Relaxed crystal structures

IrTaO4 (I41md), relaxed in r2SCANh:
{"group": "I4_1md", "cell": {"a": 6.728, "c": 5.979}, "sites": [["Ir", "4a", 0, 0, 0], ["Ta", "4a", 0, 0, 0.4821], ["O", "8b", 0, 0.1978, 0.7389], ["O", "8b", 0, 0.204, 0.2593]]}

IrTa3O9 (P63), relaxed in r2SCANh:
{"group": "P6_3", "cell": {"a": 8.646, "c": 4.608}, "sites": [["Ir", "2b", "1/3", "2/3", 0.25], ["Ta", "6c", 0.3361, 0.0234, 0.2371], ["O", "6c", 0.114, 0.2445, 0.494], ["O", "6c", 0.4536, 0.9016, 0.4806], ["O", "6c", 0.785, 0.5607, 0.5051]]}

IrTaO4 (P21212), relaxed in r2SCANh:
{"group": "P2_12_12", "cell": {"a": 4.908, "b": 4.655, "c": 5.759}, "sites": [["Ir", "2a", 0, 0, 0.8763], ["Ta", "2b", 0, 0.5, 0.3649], ["O", "4c", 0.1549, 0.2503, 0.1273], ["O", "4c", 0.3306, 0.7459, 0.3859]]}

Ta2O5 (C2/c), relaxed in r2SCANh:
{"group": "C2/c", "cell": {"a": 12.791, "b": 4.855, "c": 5.524, "beta": 103.88}, "sites": [["Ta", "8f", 0.1402, 0.2466, 0.2651], ["O", "4e", 0, 0.1034, 0.25], ["O", "8f", 0.1102, 0.555, 0.4746], ["O", "8f", 0.2951, 0.4294, 0.3727]]}

IrTa3O9 (P6322), relaxed in r2SCANh:
{"group": "P6_322", "cell": {"a": 4.982, "c": 13.91}, "sites": [["Ir", "2b", 0, 0, 0.25], ["Ta", "2c", "1/3", "2/3", 0.25], ["Ta", "4f", "1/3", "2/3", 0.5755], ["O", "6g", 0.369, 0, 0], ["O", "12i", 0.6571, 0.0025, 0.1683]]}

IrTa3O9 (P6322), relaxed in r2SCAN:
{"group": "P6_322", "cell": {"a": 5.084, "c": 14.707}, "sites": [["Ir", "2c", "1/3", "2/3", 0.25], ["Ta", "2b", 0, 0, 0.25], ["Ta", "4f", "1/3", "2/3", 0.0689], ["O", "6g", 0.3752, 0, 0], ["O", "12i", 0.6683, 0.9612, 0.1651]]}

Ir5Ta9O30 (C2), relaxed in r2SCANh:
{"group": "C2", "cell": {"a": 17.578, "b": 8.708, "c": 6.785, "beta": 105.66}, "sites": [["Ir", "2b", 0, 0.8333, 0.5], ["Ir", "4c", 0.1016, 0.3485, 0.2991], ["Ir", "4c", 0.2018, 0.8394, 0.1048], ["Ta", "2b", 0, 0.1423, 0.5], ["Ta", "4c", 0.0965, 0.6939, 0.2765], ["Ta", "4c", 0.1871, 0.1665, 0.1051], ["Ta", "4c", 0.0991, 0.5022, 0.7826], ["Ta", "4c", 0.2046, 0.005, 0.6173], ["O", "4c", 0.1199, 0.0076, 0.0232], ["O", "4c", 0.0172, 0.1962, 0.2486], ["O", "4c", 0.019, 0.8366, 0.2176], ["O", "4c", 0.2175, 0.5156, 0.8159], ["O", "4c", 0.1178, 0.6679, 0.0082], ["O", "4c", 0.1175, 0.3473, 0.0069], ["O", "4c", 0.3126, 0.0184, 0.626], ["O", "4c", 0.2148, 0.1671, 0.8276], ["O", "4c", 0.2211, 0.8439, 0.8232], ["O", "4c", 0.4134, 0.4975, 0.4097], ["O", "4c", 0.3176, 0.6723, 0.6051], ["O", "4c", 0.3167, 0.3454, 0.6067], ["O", "4c", 0.516, 0.0156, 0.2225], ["O", "4c", 0.416, 0.1661, 0.4263], ["O", "4c", 0.4164, 0.8449, 0.4212]]}

Ta2O5 (Pbam), relaxed in r2SCANh:
{"group": "Pbam", "cell": {"a": 6.198, "b": 7.31, "c": 3.781}, "sites": [["Ta", "4g", 0.2246, 0.1191, 0], ["O", "4h", 0.1989, 0.1562, 0.5], ["O", "4g", 0.8897, 0.1401, 0], ["O", "2c", 0, 0.5, 0]]}
